Relaxed surfaces of SrScYTe4 (Pnma)

Miller indices refer to the conventional cell with roughly a = 13.0 Å, b = 4.2 Å, c = 15.5 Å. A slab's termination, or an adsorbate's site, needn't be the most stable one. Unless it was free, the lattice is the bulk crystal's, which may come from another functional.

A (010) slab (12 Sc, 12 Sr, 48 Te and 12 Y atoms), relaxed in r2SCAN+rVV10 with the first 28 atoms held:
84
Lattice="13.1079 0 0 0 15.4542 0 0 0 26.0164" pbc="T T F"
Y 0.838 1.732 11.947
Sr 9.673 2.59 11.947
Te 6.228 3.233 11.947
Te 12.782 4.494 11.947
Sr 3.119 5.137 11.947
Y 7.392 5.995 11.947
Te 11.433 8.161 11.947
Te 7.812 8.966 11.947
Sc 1.018 9.17 11.947
Te 3.718 10.314 11.947
Te 10.271 12.868 11.947
Sc 7.572 14.012 11.947
Te 1.258 14.215 11.947
Te 4.879 15.02 11.947
Te 8.229 0.434 14.07
Te 11.85 1.239 14.07
Sc 5.536 1.443 14.07
Te 2.836 2.587 14.07
Te 9.39 5.141 14.07
Sc 12.09 6.285 14.07
Te 5.296 6.488 14.07
Te 1.675 7.293 14.07
Y 5.716 9.459 14.07
Sr 9.989 10.317 14.07
Te 0.326 10.96 14.07
Te 6.88 12.221 14.07
Sr 3.435 12.864 14.07
Y 12.27 13.722 14.07
Te 6.408 3.532 7.104
Te 12.962 4.196 7.104
Te 7.581 9.022 7.332
Te 1.027 14.16 7.332
Te 3.525 10.13 7.422
Te 10.079 13.052 7.422
Te 11.612 8.07 7.494
Te 5.058 15.111 7.494
Sr 9.74 2.668 7.627
Sr 3.186 5.059 7.627
Y 0.932 1.543 7.863
Y 7.486 6.184 7.863
Sc 0.975 9.245 8.047
Sc 7.529 13.936 8.047
Sr 9.857 10.289 9.441
Sr 3.303 12.892 9.441
Y 5.581 9.425 9.531
Y 12.135 13.757 9.531
Sc 5.563 1.405 9.674
Sc 12.117 6.322 9.674
Te 8.264 0.534 9.793
Te 11.839 1.297 9.764
Te 2.92 2.628 9.753
Te 9.474 5.1 9.753
Te 5.285 6.43 9.764
Te 1.711 7.193 9.793
Te 0.207 11.043 9.942
Te 6.761 12.138 9.942
Te 6.347 3.316 16.074
Te 12.901 4.411 16.074
Te 11.397 8.261 16.224
Te 4.843 14.92 16.224
Te 7.823 9.024 16.252
Sc 0.991 9.132 16.342
Te 3.634 10.355 16.264
Te 10.188 12.827 16.264
Sc 7.545 14.049 16.342
Te 1.269 14.157 16.252
Y 0.973 1.698 16.486
Y 7.527 6.03 16.486
Sr 9.805 2.562 16.575
Sr 3.251 5.165 16.575
Sc 5.579 1.518 17.969
Sc 12.132 6.209 17.969
Y 5.622 9.27 18.154
Y 12.176 13.911 18.154
Sr 9.922 10.395 18.39
Sr 3.368 12.786 18.39
Te 8.05 0.343 18.523
Te 1.496 7.384 18.523
Te 3.029 2.403 18.595
Te 9.583 5.325 18.595
Te 12.081 1.295 18.684
Te 5.527 6.433 18.684
Te 0.146 11.259 18.913
Te 6.7 11.923 18.913

A (010) slab (20 Sc, 20 Sr, 80 Te and 20 Y atoms), relaxed in r2SCAN+rVV10 with the first 56 atoms held:
140
Lattice="13.1079 0 0 0 15.4542 0 0 0 34.5095" pbc="T T F"
Te 8.229 0.434 14.07
Te 11.85 1.239 14.07
Sc 5.536 1.443 14.07
Te 2.836 2.587 14.07
Te 9.39 5.141 14.07
Sc 12.09 6.285 14.07
Te 5.296 6.488 14.07
Te 1.675 7.293 14.07
Y 5.716 9.459 14.07
Sr 9.989 10.317 14.07
Te 0.326 10.96 14.07
Te 6.88 12.221 14.07
Sr 3.435 12.864 14.07
Y 12.27 13.722 14.07
Y 0.838 1.732 16.193
Sr 9.673 2.59 16.193
Te 6.228 3.233 16.193
Te 12.782 4.494 16.193
Sr 3.119 5.137 16.193
Y 7.392 5.995 16.193
Te 11.433 8.161 16.193
Te 7.812 8.966 16.193
Sc 1.018 9.17 16.193
Te 3.718 10.314 16.193
Te 10.271 12.868 16.193
Sc 7.572 14.012 16.193
Te 1.258 14.215 16.193
Te 4.879 15.02 16.193
Te 8.229 0.434 18.316
Te 11.85 1.239 18.316
Sc 5.536 1.443 18.316
Te 2.836 2.587 18.316
Te 9.39 5.141 18.316
Sc 12.09 6.285 18.316
Te 5.296 6.488 18.316
Te 1.675 7.293 18.316
Y 5.716 9.459 18.316
Sr 9.989 10.317 18.316
Te 0.326 10.96 18.316
Te 6.88 12.221 18.316
Sr 3.435 12.864 18.316
Y 12.27 13.722 18.316
Y 0.838 1.732 20.44
Sr 9.673 2.59 20.44
Te 6.228 3.233 20.44
Te 12.782 4.494 20.44
Sr 3.119 5.137 20.44
Y 7.392 5.995 20.44
Te 11.433 8.161 20.44
Te 7.812 8.966 20.44
Sc 1.018 9.17 20.44
Te 3.718 10.314 20.44
Te 10.271 12.868 20.44
Sc 7.572 14.012 20.44
Te 1.258 14.215 20.44
Te 4.879 15.02 20.44
Te 6.386 3.525 7.118
Te 12.94 4.202 7.118
Te 7.577 8.998 7.256
Te 3.511 10.153 7.338
Te 10.065 13.029 7.338
Te 1.023 14.183 7.256
Te 11.646 8.07 7.407
Te 5.092 15.111 7.407
Sr 9.732 2.648 7.65
Sr 3.178 5.079 7.65
Y 0.922 1.543 7.878
Y 7.476 6.184 7.878
Sc 0.994 9.237 8.029
Sc 7.548 13.944 8.029
Y 5.565 9.451 9.444
Sr 9.863 10.264 9.373
Sr 3.309 12.918 9.373
Y 12.119 13.73 9.444
Sc 5.601 1.47 9.529
Sc 12.155 6.257 9.529
Te 8.278 0.536 9.79
Te 11.837 1.276 9.779
Te 2.919 2.623 9.757
Te 9.473 5.104 9.757
Te 5.283 6.451 9.779
Te 1.724 7.191 9.79
Te 0.198 11.021 9.926
Te 6.752 12.16 9.926
Te 11.448 8.084 11.821
Te 7.74 8.982 11.807
Te 1.186 14.199 11.807
Te 4.894 15.098 11.821
Te 6.253 3.229 11.863
Te 12.807 4.498 11.863
Te 3.719 10.31 11.854
Te 10.273 12.871 11.854
Y 0.848 1.703 11.963
Sr 9.698 2.61 11.97
Sr 3.144 5.117 11.97
Y 7.402 6.024 11.963
Sc 1.019 9.169 11.976
Sc 7.573 14.013 11.976
Sc 5.535 1.442 22.534
Sc 12.089 6.285 22.534
Y 5.706 9.43 22.547
Sr 9.964 10.337 22.54
Sr 3.41 12.844 22.54
Y 12.26 13.751 22.547
Te 0.301 10.956 22.647
Te 6.854 12.225 22.647
Te 8.214 0.356 22.689
Te 11.921 1.255 22.703
Te 2.835 2.583 22.655
Te 9.389 5.144 22.655
Te 5.368 6.472 22.703
Te 1.66 7.371 22.689
Te 6.356 3.294 24.583
Te 12.91 4.433 24.583
Te 11.384 8.264 24.72
Te 7.825 9.003 24.73
Te 1.271 14.178 24.73
Te 4.83 14.918 24.72
Te 3.635 10.35 24.752
Te 10.188 12.831 24.752
Sc 0.953 9.197 24.981
Sc 7.507 13.984 24.981
Y 0.989 1.724 25.065
Sr 9.799 2.537 25.136
Sr 3.245 5.19 25.136
Y 7.543 6.003 25.065
Sc 5.56 1.51 26.48
Sc 12.114 6.217 26.48
Y 5.632 9.27 26.632
Y 12.186 13.911 26.632
Sr 9.93 10.375 26.86
Sr 3.376 12.807 26.86
Te 8.016 0.343 27.103
Te 1.462 7.384 27.103
Te 3.043 2.425 27.172
Te 9.596 5.302 27.172
Te 12.084 1.271 27.253
Te 5.53 6.456 27.253
Te 0.168 11.253 27.391
Te 6.722 11.929 27.391
